Relaxed structures from a DFT study of the reaction BH3(g) + H* → BH2* + H2(g) (exchange with a surface group; the two bonds swap partners) at a surface Si atom on H-covered Si(001)-2×1, with one P atom just under the site

They can include metastable forms and reference structures, such as a clean host or a free molecule. Learned potentials proposed many of the starting structures, and made any amorphous part.

A slab (BH49PSi111, net moment 1 μB), relaxed in r2SCAN+rVV10 with the first 64 atoms held:
162
Lattice="15.3748 0 0 0 15.3748 0 0 0 25" pbc="T T F"
H 1.922 0.789 6
H 5.766 0.789 6
H 9.609 0.789 6
H 13.453 0.789 6
H 1.922 3.055 6
H 5.766 3.055 6
H 9.609 3.055 6
H 13.453 3.055 6
H 1.922 4.633 6
H 5.766 4.633 6
H 9.609 4.633 6
H 13.453 4.633 6
H 1.922 6.899 6
H 5.766 6.899 6
H 9.609 6.899 6
H 13.453 6.899 6
H 1.922 8.476 6
H 5.766 8.476 6
H 9.609 8.476 6
H 13.453 8.476 6
H 1.922 10.742 6
H 5.766 10.742 6
H 9.609 10.742 6
H 13.453 10.742 6
H 1.922 12.32 6
H 5.766 12.32 6
H 9.609 12.32 6
H 13.453 12.32 6
H 1.922 14.586 6
H 5.766 14.586 6
H 9.609 14.586 6
H 13.453 14.586 6
Si 1.922 1.922 6.968
Si 5.766 1.922 6.968
Si 9.609 1.922 6.968
Si 13.453 1.922 6.968
Si 1.922 5.766 6.968
Si 5.766 5.766 6.968
Si 9.609 5.766 6.968
Si 13.453 5.766 6.968
Si 1.922 9.609 6.968
Si 5.766 9.609 6.968
Si 9.609 9.609 6.968
Si 13.453 9.609 6.968
Si 1.922 13.453 6.968
Si 5.766 13.453 6.968
Si 9.609 13.453 6.968
Si 13.453 13.453 6.968
Si 0 1.922 8.327
Si 3.844 1.922 8.327
Si 7.687 1.922 8.327
Si 11.531 1.922 8.327
Si 0 5.766 8.327
Si 3.844 5.766 8.327
Si 7.687 5.766 8.327
Si 11.531 5.766 8.327
Si 0 9.609 8.327
Si 3.844 9.609 8.327
Si 7.687 9.609 8.327
Si 11.531 9.609 8.327
Si 0 13.453 8.327
Si 3.844 13.453 8.327
Si 7.687 13.453 8.327
Si 11.531 13.453 8.327
Si 3.871 -0.001 9.681
Si 7.652 0 9.683
Si 11.563 0.001 9.685
Si 15.337 0.001 9.686
Si 3.873 3.844 9.679
Si 7.655 3.843 9.675
Si 11.567 3.847 9.684
Si 15.346 3.844 9.685
Si 3.88 7.684 9.687
Si 7.656 7.69 9.678
Si 11.566 7.684 9.688
Si 15.347 7.687 9.686
Si 3.877 11.532 9.685
Si 7.656 11.532 9.686
Si 11.563 11.532 9.688
Si 15.339 11.531 9.687
Si 1.926 3.844 10.961
Si 9.604 3.845 10.951
Si 1.929 7.687 10.963
Si 9.602 7.709 10.958
Si 1.921 11.529 10.958
Si 9.609 11.534 10.964
Si 1.918 15.373 10.958
Si 9.606 15.373 10.957
Si 13.448 0.002 11.134
Si 5.769 3.829 11.111
Si 13.456 3.845 11.125
Si 5.778 7.698 11.125
Si 13.457 7.693 11.128
Si 5.766 11.529 11.126
Si 13.45 11.53 11.133
Si 5.76 15.365 11.118
Si 1.917 1.92 12.273
Si 9.603 1.925 12.266
Si 1.956 5.765 12.279
Si 9.622 5.775 12.254
Si 1.926 9.61 12.278
Si 9.601 9.618 12.289
Si 1.919 13.451 12.274
Si 9.605 13.457 12.28
Si 5.749 1.913 12.512
Si 13.446 1.93 12.536
Si 5.798 5.75 12.493
Si 13.464 5.767 12.52
Si 5.777 9.612 12.534
Si 13.447 9.609 12.54
Si 5.766 13.452 12.528
Si 13.445 13.454 12.536
Si 7.776 1.944 13.741
P 7.833 5.816 13.69
Si 0.109 1.924 13.773
Si 3.729 1.917 13.764
Si 11.405 1.935 13.771
Si 0.13 5.767 13.765
Si 3.779 5.765 13.787
Si 11.426 5.793 13.768
Si 0.113 9.606 13.771
Si 3.743 9.609 13.767
Si 7.796 9.576 13.784
Si 11.413 9.605 13.783
Si 3.733 13.45 13.765
Si 0.107 13.451 13.769
Si 7.793 13.457 13.774
Si 11.413 13.454 13.779
Si 8.37 3.918 14.881
Si 8.393 0.026 14.985
Si 10.801 0.011 14.989
Si 0.732 3.846 14.987
Si 3.143 3.839 14.99
Si 10.776 3.876 14.96
Si 0.738 7.686 14.988
Si 3.15 7.69 14.998
Si 10.779 7.687 15.002
Si 0.721 11.529 14.989
Si 3.13 11.529 14.989
Si 8.389 11.518 14.995
Si 10.798 11.529 14.997
Si 0.717 15.373 14.988
Si 3.125 15.371 14.986
Si 8.384 7.744 15.152
H 7.751 4.104 16.225
H 0.184 0 16.382
H 3.664 0.002 16.378
H 7.854 0.033 16.377
H 11.332 0.022 16.384
H 3.675 3.827 16.384
H 0.201 3.852 16.382
H 11.23 3.883 16.382
H 0.202 7.677 16.381
H 3.678 7.693 16.391
H 11.371 7.653 16.372
H 0.186 11.529 16.382
H 3.667 11.533 16.381
H 7.852 11.54 16.386
H 11.339 11.537 16.388
B 7.632 7.646 16.943
H 6.569 8.161 17.149
H 8.219 7.063 17.807

A slab (BH51PSi111, net moment 1 μB), relaxed in r2SCAN+rVV10 with the first 64 atoms held:
164
Lattice="15.3748 0 0 0 15.3748 0 0 0 25" pbc="T T F"
H 1.922 0.789 6
H 5.766 0.789 6
H 9.609 0.789 6
H 13.453 0.789 6
H 1.922 3.055 6
H 5.766 3.055 6
H 9.609 3.055 6
H 13.453 3.055 6
H 1.922 4.633 6
H 5.766 4.633 6
H 9.609 4.633 6
H 13.453 4.633 6
H 1.922 6.899 6
H 5.766 6.899 6
H 9.609 6.899 6
H 13.453 6.899 6
H 1.922 8.476 6
H 5.766 8.476 6
H 9.609 8.476 6
H 13.453 8.476 6
H 1.922 10.742 6
H 5.766 10.742 6
H 9.609 10.742 6
H 13.453 10.742 6
H 1.922 12.32 6
H 5.766 12.32 6
H 9.609 12.32 6
H 13.453 12.32 6
H 1.922 14.586 6
H 5.766 14.586 6
H 9.609 14.586 6
H 13.453 14.586 6
Si 1.922 1.922 6.968
Si 5.766 1.922 6.968
Si 9.609 1.922 6.968
Si 13.453 1.922 6.968
Si 1.922 5.766 6.968
Si 5.766 5.766 6.968
Si 9.609 5.766 6.968
Si 13.453 5.766 6.968
Si 1.922 9.609 6.968
Si 5.766 9.609 6.968
Si 9.609 9.609 6.968
Si 13.453 9.609 6.968
Si 1.922 13.453 6.968
Si 5.766 13.453 6.968
Si 9.609 13.453 6.968
Si 13.453 13.453 6.968
Si 0 1.922 8.327
Si 3.844 1.922 8.327
Si 7.687 1.922 8.327
Si 11.531 1.922 8.327
Si 0 5.766 8.327
Si 3.844 5.766 8.327
Si 7.687 5.766 8.327
Si 11.531 5.766 8.327
Si 0 9.609 8.327
Si 3.844 9.609 8.327
Si 7.687 9.609 8.327
Si 11.531 9.609 8.327
Si 0 13.453 8.327
Si 3.844 13.453 8.327
Si 7.687 13.453 8.327
Si 11.531 13.453 8.327
Si 3.871 -0.001 9.682
Si 7.654 -0.002 9.682
Si 11.562 -0.001 9.684
Si 15.336 0 9.685
Si 3.877 3.847 9.683
Si 7.659 3.842 9.674
Si 11.567 3.846 9.685
Si 15.348 3.844 9.684
Si 3.874 7.684 9.682
Si 7.657 7.689 9.671
Si 11.57 7.685 9.682
Si 15.347 7.687 9.684
Si 3.871 11.532 9.681
Si 7.654 11.532 9.682
Si 11.561 11.531 9.686
Si 15.336 11.531 9.686
Si 9.605 7.712 10.943
Si 1.929 3.842 10.96
Si 9.603 3.82 10.952
Si 1.927 7.689 10.96
Si 1.918 11.532 10.956
Si 9.605 11.541 10.958
Si 1.917 15.373 10.955
Si 9.607 15.363 10.954
Si 5.78 3.827 11.113
Si 13.458 3.838 11.12
Si 5.776 7.701 11.109
Si 13.457 7.691 11.122
Si 5.761 11.542 11.114
Si 13.448 11.532 11.129
Si 5.761 15.365 11.113
Si 13.448 15.373 11.129
Si 9.647 5.772 12.209
Si 1.918 1.918 12.269
Si 9.606 1.905 12.253
Si 1.96 5.765 12.272
Si 1.917 9.612 12.27
Si 9.606 9.618 12.253
Si 1.916 13.453 12.27
Si 9.603 13.453 12.27
Si 5.754 1.908 12.507
Si 13.447 1.923 12.529
Si 5.789 5.767 12.48
Si 13.476 5.764 12.506
Si 5.743 9.62 12.503
Si 13.446 9.607 12.53
Si 5.763 13.454 12.522
Si 13.443 13.453 12.531
P 7.852 5.795 13.634
Si 7.785 1.913 13.725
Si 11.435 5.756 13.739
Si 7.773 9.64 13.715
Si 0.109 1.922 13.766
Si 3.733 1.914 13.757
Si 11.402 1.914 13.756
Si 0.135 5.764 13.762
Si 3.778 5.766 13.789
Si 0.108 9.608 13.767
Si 3.729 9.616 13.762
Si 11.4 9.611 13.759
Si 0.104 13.453 13.764
Si 3.731 13.452 13.759
Si 7.792 13.461 13.76
Si 11.408 13.452 13.768
Si 8.389 3.881 14.831
Si 10.781 3.848 14.932
Si 8.422 7.726 14.892
Si 10.816 7.664 14.937
Si 0.717 -0.001 14.982
Si 8.398 0.014 14.971
Si 10.798 0.001 14.975
Si 0.735 3.842 14.981
Si 3.145 3.834 14.983
Si 0.733 7.687 14.981
Si 3.143 7.695 14.988
Si 0.717 11.532 14.983
Si 3.125 11.535 14.983
Si 8.392 11.532 14.965
Si 10.792 11.528 14.974
Si 3.125 15.371 14.981
H 7.482 6.925 16.025
H 7.746 4.105 16.16
H 7.836 11.502 16.35
H 0.185 0.002 16.377
H 3.664 0.001 16.373
H 7.846 0.024 16.357
H 11.338 0.013 16.367
H 3.678 3.825 16.378
H 0.207 3.852 16.377
H 11.244 3.881 16.351
H 11.267 7.646 16.36
H 0.203 7.677 16.377
H 3.671 7.703 16.384
H 0.184 11.529 16.378
H 3.664 11.531 16.375
H 11.326 11.514 16.368
H 8.452 8.683 16.523
B 7.654 7.827 16.919
H 6.567 8.314 17.033
H 8.172 7.196 17.792

A slab (BH51PSi111, net moment 1 μB), relaxed in r2SCAN+rVV10 with the first 64 atoms held:
164
Lattice="15.3748 0 0 0 15.3748 0 0 0 25" pbc="T T F"
H 1.922 0.789 6
H 5.766 0.789 6
H 9.609 0.789 6
H 13.453 0.789 6
H 1.922 3.055 6
H 5.766 3.055 6
H 9.609 3.055 6
H 13.453 3.055 6
H 1.922 4.633 6
H 5.766 4.633 6
H 9.609 4.633 6
H 13.453 4.633 6
H 1.922 6.899 6
H 5.766 6.899 6
H 9.609 6.899 6
H 13.453 6.899 6
H 1.922 8.476 6
H 5.766 8.476 6
H 9.609 8.476 6
H 13.453 8.476 6
H 1.922 10.742 6
H 5.766 10.742 6
H 9.609 10.742 6
H 13.453 10.742 6
H 1.922 12.32 6
H 5.766 12.32 6
H 9.609 12.32 6
H 13.453 12.32 6
H 1.922 14.586 6
H 5.766 14.586 6
H 9.609 14.586 6
H 13.453 14.586 6
Si 1.922 1.922 6.968
Si 5.766 1.922 6.968
Si 9.609 1.922 6.968
Si 13.453 1.922 6.968
Si 1.922 5.766 6.968
Si 5.766 5.766 6.968
Si 9.609 5.766 6.968
Si 13.453 5.766 6.968
Si 1.922 9.609 6.968
Si 5.766 9.609 6.968
Si 9.609 9.609 6.968
Si 13.453 9.609 6.968
Si 1.922 13.453 6.968
Si 5.766 13.453 6.968
Si 9.609 13.453 6.968
Si 13.453 13.453 6.968
Si 0 1.922 8.327
Si 3.844 1.922 8.327
Si 7.687 1.922 8.327
Si 11.531 1.922 8.327
Si 0 5.766 8.327
Si 3.844 5.766 8.327
Si 7.687 5.766 8.327
Si 11.531 5.766 8.327
Si 0 9.609 8.327
Si 3.844 9.609 8.327
Si 7.687 9.609 8.327
Si 11.531 9.609 8.327
Si 0 13.453 8.327
Si 3.844 13.453 8.327
Si 7.687 13.453 8.327
Si 11.531 13.453 8.327
Si 3.872 -0.002 9.682
Si 7.654 -0.002 9.682
Si 11.563 -0.001 9.684
Si 15.338 0 9.685
Si 3.875 3.846 9.683
Si 7.658 3.842 9.674
Si 11.567 3.845 9.683
Si 15.346 3.845 9.685
Si 3.876 7.685 9.685
Si 7.658 7.689 9.675
Si 11.564 7.685 9.686
Si 15.345 7.687 9.686
Si 3.87 11.533 9.68
Si 7.654 11.533 9.682
Si 11.564 11.533 9.682
Si 15.337 11.53 9.687
Si 9.605 3.815 10.949
Si 9.609 11.551 10.95
Si 1.927 3.843 10.961
Si 1.927 7.688 10.962
Si 9.601 7.71 10.956
Si 1.918 11.531 10.957
Si 1.918 15.373 10.956
Si 9.608 15.362 10.953
Si 5.776 3.825 11.112
Si 13.455 3.842 11.123
Si 5.78 7.704 11.117
Si 13.454 7.69 11.124
Si 5.758 11.544 11.113
Si 13.448 11.531 11.13
Si 5.762 15.364 11.115
Si 13.449 15.373 11.128
Si 9.652 5.76 12.212
Si 9.615 9.633 12.246
Si 1.919 1.919 12.271
Si 9.608 1.902 12.254
Si 1.957 5.766 12.276
Si 1.919 9.611 12.275
Si 1.918 13.452 12.272
Si 9.606 13.455 12.272
Si 5.755 1.907 12.511
Si 13.448 1.923 12.528
Si 5.777 5.762 12.481
Si 13.467 5.765 12.514
Si 5.746 9.628 12.508
Si 13.444 9.606 12.533
Si 5.765 13.453 12.525
Si 13.445 13.453 12.53
P 7.846 5.74 13.624
Si 7.788 1.9 13.725
Si 7.787 9.668 13.702
Si 0.109 1.922 13.767
Si 3.733 1.916 13.761
Si 11.405 1.914 13.756
Si 0.129 5.765 13.763
Si 3.772 5.768 13.798
Si 11.426 5.766 13.755
Si 0.106 9.608 13.767
Si 3.731 9.614 13.769
Si 11.398 9.614 13.762
Si 0.105 13.453 13.765
Si 3.732 13.452 13.762
Si 7.796 13.459 13.763
Si 11.412 13.453 13.768
Si 8.329 7.68 14.756
Si 8.399 3.845 14.854
Si 10.789 3.844 14.938
Si 10.738 7.681 14.921
Si 0.717 -0.001 14.984
Si 8.402 0.007 14.972
Si 10.802 0.001 14.976
Si 0.732 3.844 14.983
Si 3.143 3.834 14.99
Si 0.728 7.688 14.983
Si 3.136 7.696 14.998
Si 0.716 11.531 14.985
Si 3.124 11.535 14.987
Si 8.402 11.54 14.978
Si 10.801 11.533 14.978
Si 3.125 15.371 14.983
H 6.313 7.49 15.324
H 7.754 4.071 16.177
H 0.184 0.001 16.378
H 3.663 0.001 16.376
H 7.848 0.021 16.358
H 11.343 0.013 16.368
H 0.201 3.85 16.379
H 3.674 3.823 16.385
H 11.257 3.87 16.355
H 8.132 7.391 16.36
B 6.835 7.542 16.424
H 0.191 7.678 16.376
H 3.653 7.704 16.396
H 11.163 7.655 16.353
H 0.181 11.53 16.379
H 3.661 11.534 16.38
H 7.839 11.512 16.359
H 11.342 11.522 16.369
H 6.703 8.613 16.943
H 6.625 6.53 17.034

A slab (BH51PSi111, net moment 1 μB), relaxed in r2SCAN+rVV10 with the first 64 atoms held:
164
Lattice="15.3748 0 0 0 15.3748 0 0 0 25" pbc="T T F"
H 1.922 0.789 6
H 5.766 0.789 6
H 9.609 0.789 6
H 13.453 0.789 6
H 1.922 3.055 6
H 5.766 3.055 6
H 9.609 3.055 6
H 13.453 3.055 6
H 1.922 4.633 6
H 5.766 4.633 6
H 9.609 4.633 6
H 13.453 4.633 6
H 1.922 6.899 6
H 5.766 6.899 6
H 9.609 6.899 6
H 13.453 6.899 6
H 1.922 8.476 6
H 5.766 8.476 6
H 9.609 8.476 6
H 13.453 8.476 6
H 1.922 10.742 6
H 5.766 10.742 6
H 9.609 10.742 6
H 13.453 10.742 6
H 1.922 12.32 6
H 5.766 12.32 6
H 9.609 12.32 6
H 13.453 12.32 6
H 1.922 14.586 6
H 5.766 14.586 6
H 9.609 14.586 6
H 13.453 14.586 6
Si 1.922 1.922 6.968
Si 5.766 1.922 6.968
Si 9.609 1.922 6.968
Si 13.453 1.922 6.968
Si 1.922 5.766 6.968
Si 5.766 5.766 6.968
Si 9.609 5.766 6.968
Si 13.453 5.766 6.968
Si 1.922 9.609 6.968
Si 5.766 9.609 6.968
Si 9.609 9.609 6.968
Si 13.453 9.609 6.968
Si 1.922 13.453 6.968
Si 5.766 13.453 6.968
Si 9.609 13.453 6.968
Si 13.453 13.453 6.968
Si 0 1.922 8.327
Si 3.844 1.922 8.327
Si 7.687 1.922 8.327
Si 11.531 1.922 8.327
Si 0 5.766 8.327
Si 3.844 5.766 8.327
Si 7.687 5.766 8.327
Si 11.531 5.766 8.327
Si 0 9.609 8.327
Si 3.844 9.609 8.327
Si 7.687 9.609 8.327
Si 11.531 9.609 8.327
Si 0 13.453 8.327
Si 3.844 13.453 8.327
Si 7.687 13.453 8.327
Si 11.531 13.453 8.327
Si 3.871 -0.001 9.682
Si 11.562 -0.001 9.684
Si 15.336 0 9.685
Si 3.877 3.847 9.683
Si 7.659 3.842 9.674
Si 11.566 3.846 9.685
Si 15.347 3.844 9.684
Si 3.874 7.684 9.682
Si 7.657 7.689 9.671
Si 11.57 7.685 9.682
Si 15.347 7.687 9.684
Si 3.871 11.532 9.681
Si 7.654 11.532 9.682
Si 11.562 11.532 9.686
Si 15.337 11.531 9.686
Si 7.654 15.373 9.682
Si 9.606 7.711 10.943
Si 1.928 3.842 10.96
Si 9.603 3.821 10.954
Si 1.926 7.689 10.961
Si 1.918 11.532 10.956
Si 9.605 11.542 10.957
Si 1.917 15.373 10.955
Si 9.607 15.362 10.954
Si 5.78 3.827 11.113
Si 13.457 3.839 11.121
Si 5.776 7.701 11.109
Si 13.457 7.691 11.122
Si 5.761 11.542 11.114
Si 13.448 11.533 11.129
Si 5.761 15.364 11.113
Si 13.448 15.373 11.129
Si 9.647 5.772 12.211
Si 1.918 1.919 12.269
Si 9.606 1.904 12.253
Si 1.959 5.765 12.272
Si 1.918 9.612 12.272
Si 9.608 9.618 12.251
Si 1.916 13.453 12.271
Si 9.603 13.453 12.271
Si 5.755 1.908 12.508
Si 13.446 1.923 12.53
Si 5.788 5.767 12.479
Si 13.475 5.764 12.506
Si 5.743 9.619 12.503
Si 13.447 9.607 12.53
Si 5.764 13.453 12.523
Si 13.443 13.453 12.531
P 7.85 5.795 13.635
Si 7.786 1.912 13.726
Si 11.434 5.758 13.741
Si 7.775 9.642 13.712
Si 0.109 1.922 13.766
Si 3.733 1.914 13.757
Si 11.401 1.915 13.756
Si 0.134 5.765 13.762
Si 3.778 5.767 13.79
Si 0.108 9.608 13.768
Si 3.73 9.615 13.764
Si 11.401 9.613 13.758
Si 0.104 13.453 13.765
Si 3.732 13.452 13.76
Si 7.792 13.46 13.761
Si 11.409 13.452 13.768
Si 8.389 3.879 14.83
Si 10.78 3.848 14.932
Si 8.424 7.728 14.888
Si 10.817 7.668 14.939
Si 0.717 -0.001 14.983
Si 8.398 0.013 14.971
Si 10.798 0.001 14.976
Si 0.735 3.843 14.981
Si 3.145 3.835 14.983
Si 0.732 7.687 14.981
Si 3.142 7.695 14.99
Si 0.717 11.532 14.984
Si 3.126 11.535 14.984
Si 8.392 11.532 14.965
Si 10.792 11.528 14.974
Si 3.125 15.372 14.981
H 7.586 6.886 16.067
H 7.746 4.106 16.158
H 7.834 11.5 16.349
H 0.185 0.002 16.378
H 3.664 0.002 16.373
H 7.846 0.023 16.358
H 11.339 0.013 16.367
H 3.678 3.826 16.378
H 0.207 3.852 16.378
H 11.244 3.88 16.351
H 0.201 7.676 16.376
H 3.668 7.702 16.386
H 11.27 7.65 16.361
H 0.184 11.529 16.378
H 3.664 11.532 16.377
H 11.327 11.514 16.368
H 8.444 8.702 16.538
H 6.485 8.347 16.832
B 7.587 7.883 16.878
H 7.991 7.313 17.849

A slab (BH49PSi111, net moment 1 μB), relaxed in r2SCAN+rVV10 with the first 64 atoms held:
162
Lattice="15.3748 0 0 0 15.3748 0 0 0 25" pbc="T T F"
H 1.922 0.789 6
H 5.766 0.789 6
H 9.609 0.789 6
H 13.453 0.789 6
H 1.922 3.055 6
H 5.766 3.055 6
H 9.609 3.055 6
H 13.453 3.055 6
H 1.922 4.633 6
H 5.766 4.633 6
H 9.609 4.633 6
H 13.453 4.633 6
H 1.922 6.899 6
H 5.766 6.899 6
H 9.609 6.899 6
H 13.453 6.899 6
H 1.922 8.476 6
H 5.766 8.476 6
H 9.609 8.476 6
H 13.453 8.476 6
H 1.922 10.742 6
H 5.766 10.742 6
H 9.609 10.742 6
H 13.453 10.742 6
H 1.922 12.32 6
H 5.766 12.32 6
H 9.609 12.32 6
H 13.453 12.32 6
H 1.922 14.586 6
H 5.766 14.586 6
H 9.609 14.586 6
H 13.453 14.586 6
Si 1.922 1.922 6.968
Si 5.766 1.922 6.968
Si 9.609 1.922 6.968
Si 13.453 1.922 6.968
Si 1.922 5.766 6.968
Si 5.766 5.766 6.968
Si 9.609 5.766 6.968
Si 13.453 5.766 6.968
Si 1.922 9.609 6.968
Si 5.766 9.609 6.968
Si 9.609 9.609 6.968
Si 13.453 9.609 6.968
Si 1.922 13.453 6.968
Si 5.766 13.453 6.968
Si 9.609 13.453 6.968
Si 13.453 13.453 6.968
Si 0 1.922 8.327
Si 3.844 1.922 8.327
Si 7.687 1.922 8.327
Si 11.531 1.922 8.327
Si 0 5.766 8.327
Si 3.844 5.766 8.327
Si 7.687 5.766 8.327
Si 11.531 5.766 8.327
Si 0 9.609 8.327
Si 3.844 9.609 8.327
Si 7.687 9.609 8.327
Si 11.531 9.609 8.327
Si 0 13.453 8.327
Si 3.844 13.453 8.327
Si 7.687 13.453 8.327
Si 11.531 13.453 8.327
Si 3.871 -0.001 9.682
Si 7.652 0 9.683
Si 11.563 0.001 9.685
Si 15.337 0.001 9.686
Si 3.873 3.844 9.68
Si 7.655 3.843 9.675
Si 11.567 3.847 9.684
Si 15.346 3.844 9.685
Si 3.88 7.684 9.687
Si 7.656 7.69 9.678
Si 11.566 7.685 9.688
Si 15.347 7.687 9.686
Si 3.877 11.532 9.685
Si 7.656 11.532 9.686
Si 11.562 11.532 9.688
Si 15.339 11.531 9.687
Si 1.926 3.844 10.962
Si 9.604 3.843 10.951
Si 1.929 7.687 10.963
Si 9.603 7.709 10.957
Si 1.921 11.53 10.958
Si 9.608 11.534 10.964
Si 1.917 15.373 10.958
Si 9.606 15.372 10.957
Si 13.448 0.003 11.134
Si 5.769 3.83 11.112
Si 13.457 3.845 11.125
Si 5.778 7.698 11.125
Si 13.457 7.693 11.128
Si 5.766 11.529 11.126
Si 13.451 11.531 11.132
Si 5.76 15.365 11.118
Si 1.917 1.92 12.273
Si 9.603 1.923 12.266
Si 1.957 5.765 12.279
Si 9.623 5.774 12.252
Si 1.926 9.61 12.277
Si 9.601 9.618 12.289
Si 1.919 13.451 12.275
Si 9.604 13.457 12.28
Si 5.749 1.913 12.512
Si 13.446 1.93 12.536
Si 5.797 5.751 12.495
Si 13.465 5.767 12.519
Si 5.776 9.612 12.534
Si 13.447 9.61 12.539
Si 5.765 13.452 12.528
Si 13.445 13.454 12.536
Si 7.776 1.944 13.742
P 7.834 5.816 13.687
Si 0.108 1.924 13.773
Si 3.729 1.917 13.764
Si 11.404 1.934 13.771
Si 0.13 5.767 13.765
Si 3.779 5.766 13.789
Si 11.426 5.792 13.767
Si 0.112 9.607 13.77
Si 3.742 9.609 13.767
Si 7.796 9.575 13.784
Si 11.413 9.605 13.782
Si 0.107 13.451 13.77
Si 3.733 13.45 13.765
Si 7.792 13.457 13.774
Si 11.412 13.454 13.779
Si 8.37 3.919 14.881
Si 0.717 -0.001 14.988
Si 8.393 0.025 14.985
Si 10.8 0.01 14.989
Si 0.732 3.846 14.988
Si 3.142 3.839 14.991
Si 10.776 3.876 14.96
Si 0.737 7.686 14.988
Si 3.148 7.691 14.998
Si 10.782 7.687 15
Si 0.721 11.529 14.989
Si 3.13 11.529 14.989
Si 8.388 11.517 14.995
Si 10.797 11.529 14.997
Si 3.125 15.371 14.987
Si 8.387 7.739 15.149
H 7.751 4.106 16.224
H 0.183 0 16.382
H 3.663 0.002 16.379
H 7.854 0.032 16.377
H 11.331 0.021 16.384
H 3.675 3.826 16.385
H 0.2 3.851 16.383
H 11.23 3.883 16.381
H 0.201 7.679 16.381
H 3.674 7.696 16.392
H 11.373 7.653 16.369
H 0.185 11.529 16.382
H 3.667 11.533 16.381
H 7.853 11.539 16.386
H 11.337 11.536 16.388
B 7.616 7.609 16.929
H 6.533 8.079 17.126
H 8.214 7.04 17.794
